Relaxed surfaces of OsSiTe (P21/c)

Miller indices refer to the conventional cell with roughly a = 6.3 Å, b = 6.3 Å, c = 6.3 Å, beta = 122.0°. A slab's termination, or an adsorbate's site, needn't be the most stable one. Unless it was free, the lattice is the bulk crystal's, which may come from another functional.

A (100) slab (8 Os, 8 Si and 8 Te atoms), relaxed in r2SCAN+rVV10:
24
Lattice="6.4077 0 0 0 6.4048 0 0 0 23.4294" pbc="T T F"
Te 3.922 1.504 6.969
Te 5.689 4.706 6.969
Os 6.397 0.703 7.897
Os 3.214 3.906 7.897
Si 0.984 2.886 8.125
Si 2.22 6.088 8.125
Si 5.343 0.063 9.822
Si 4.268 3.266 9.822
Os 6.387 2.275 10.318
Os 3.224 5.478 10.318
Te 2.474 1.502 10.807
Te 0.729 4.705 10.807
Te 5.678 1.192 12.623
Te 3.933 4.394 12.623
Os 3.184 0.419 13.112
Os 0.02 3.621 13.112
Si 2.139 2.631 13.608
Si 1.065 5.833 13.608
Si 5.424 3.011 15.304
Si 4.188 6.213 15.304
Os 3.194 1.991 15.532
Os 0.01 5.193 15.532
Te 0.718 1.19 16.461
Te 2.486 4.393 16.461

A (001) slab (8 Os, 8 Si and 8 Te atoms), relaxed in r2SCAN+rVV10:
24
Lattice="6.4077 0 0 0 6.4261 0 0 0 23.6299" pbc="T T F"
Te 0.722 1.752 7.034
Si 2.075 4.763 7.542
Te 3.952 0.213 7.936
Os 3.127 2.712 7.914
Os 0.067 5.749 7.896
Si 5.322 3.651 8.224
Si 1.03 6.378 9.892
Te 2.443 3.41 10.207
Os 3.165 0.851 10.414
Os 6.334 4.274 10.527
Te 5.669 1.756 10.77
Si 4.264 5.274 11.061
Si 2.144 1.616 12.569
Te 0.739 5.134 12.86
Os 0.073 2.616 13.103
Os 3.242 6.039 13.216
Te 3.964 3.48 13.423
Si 5.378 0.512 13.738
Si 1.086 3.239 15.405
Te 2.455 0.251 15.694
Os 6.341 1.141 15.734
Os 3.28 4.179 15.716
Si 4.333 2.127 16.088
Te 5.686 5.138 16.595

A (21-1) slab (16 Os, 16 Si and 16 Te atoms), relaxed in r2SCAN+rVV10:
48
Lattice="8.8937 0 0 2.4933 8.7099 0 0 0 26.4179" pbc="T T F"
Si 1.838 2.231 7.781
Te 4.382 1.679 8.3
Os 4.666 8.58 8.32
Os 3.393 4.144 8.376
Si 3.354 6.539 8.353
Te 8.048 3.944 8.681
Te 6.492 6.848 8.959
Te 9.832 8.436 9.029
Os 9.142 1.681 9.529
Os 10.253 5.888 9.651
Si 1.784 3.545 9.902
Si 5.13 4.628 9.943
Si 2.005 0.256 10.559
Si 5.389 1.38 10.821
Os 6.878 3.289 11.037
Os 8.222 7.672 11.028
Te 3.09 6.747 11.375
Te 8.704 5.178 11.623
Te 8.544 1.594 12.086
Te 3.025 3.167 12.107
Os 3.524 0.633 12.323
Si 6.316 6.924 12.329
Os 4.828 5.067 12.354
Si 9.712 8.074 12.877
Si 6.582 3.63 13.437
Os 1.383 2.36 13.99
Si 9.978 4.779 13.984
Os 2.572 6.636 13.959
Te 5.256 1.399 14.227
Te 4.375 8.536 14.207
Te 7.59 6.525 14.69
Te 4.31 4.957 14.938
Os 8.072 4.031 15.285
Os 9.416 8.414 15.276
Si 8.412 1.613 15.492
Si 2.902 2.737 15.754
Si 2.27 7.075 16.37
Si 5.616 8.158 16.411
Os 6.041 5.815 16.662
Os 4.659 1.312 16.784
Te 6.462 3.267 17.284
Te 9.801 4.856 17.354
Te 8.246 7.759 17.632
Os 4.006 7.559 17.937
Te 0.525 1.314 18.013
Os 2.734 3.124 17.993
Si 4.046 5.164 17.96
Si 3.069 0.763 18.532

A (11-1) slab (12 Os, 12 Si and 12 Te atoms), relaxed in r2SCAN+rVV10:
36
Lattice="6.1677 0 0 -3.0617 8.5268 0 0 0 26.7864" pbc="T T F"
Si -1.587 8.179 7.304
Te 1.645 6.526 7.41
Te 3.147 1.975 7.894
Si 0.028 1.847 8.897
Os -0.018 7.819 9.072
Os 1.527 3.71 9.191
Os 3.136 8.026 9.234
Os 4.657 3.64 9.347
Si -0.006 5.526 9.65
Te 3.095 5.537 10.25
Si -1.484 8.211 11.038
Te 4.507 0.15 11.101
Te 1.668 2.398 11.416
Si 4.64 2.822 11.508
Te 0.087 5.56 12.396
Si 3.116 5.58 12.916
Os 0.019 3.061 13.33
Os -1.513 7.412 13.303
Os 3.131 3.259 13.456
Os 1.602 7.435 13.483
Si 0.034 0.739 13.87
Te 3.063 0.76 14.39
Si 4.678 3.498 15.279
Te 1.483 3.921 15.371
Te -1.357 6.169 15.686
Si 1.573 6.635 15.748
Te 0.056 0.782 16.537
Si 3.156 0.793 17.136
Os 4.661 2.68 17.439
Os 1.623 2.609 17.595
Os 3.12 6.821 17.553
Os 0.106 7.027 17.715
Si 3.122 4.473 17.89
Te 0.003 4.344 18.892
Te -1.557 8.32 19.376
Si 1.675 6.668 19.483
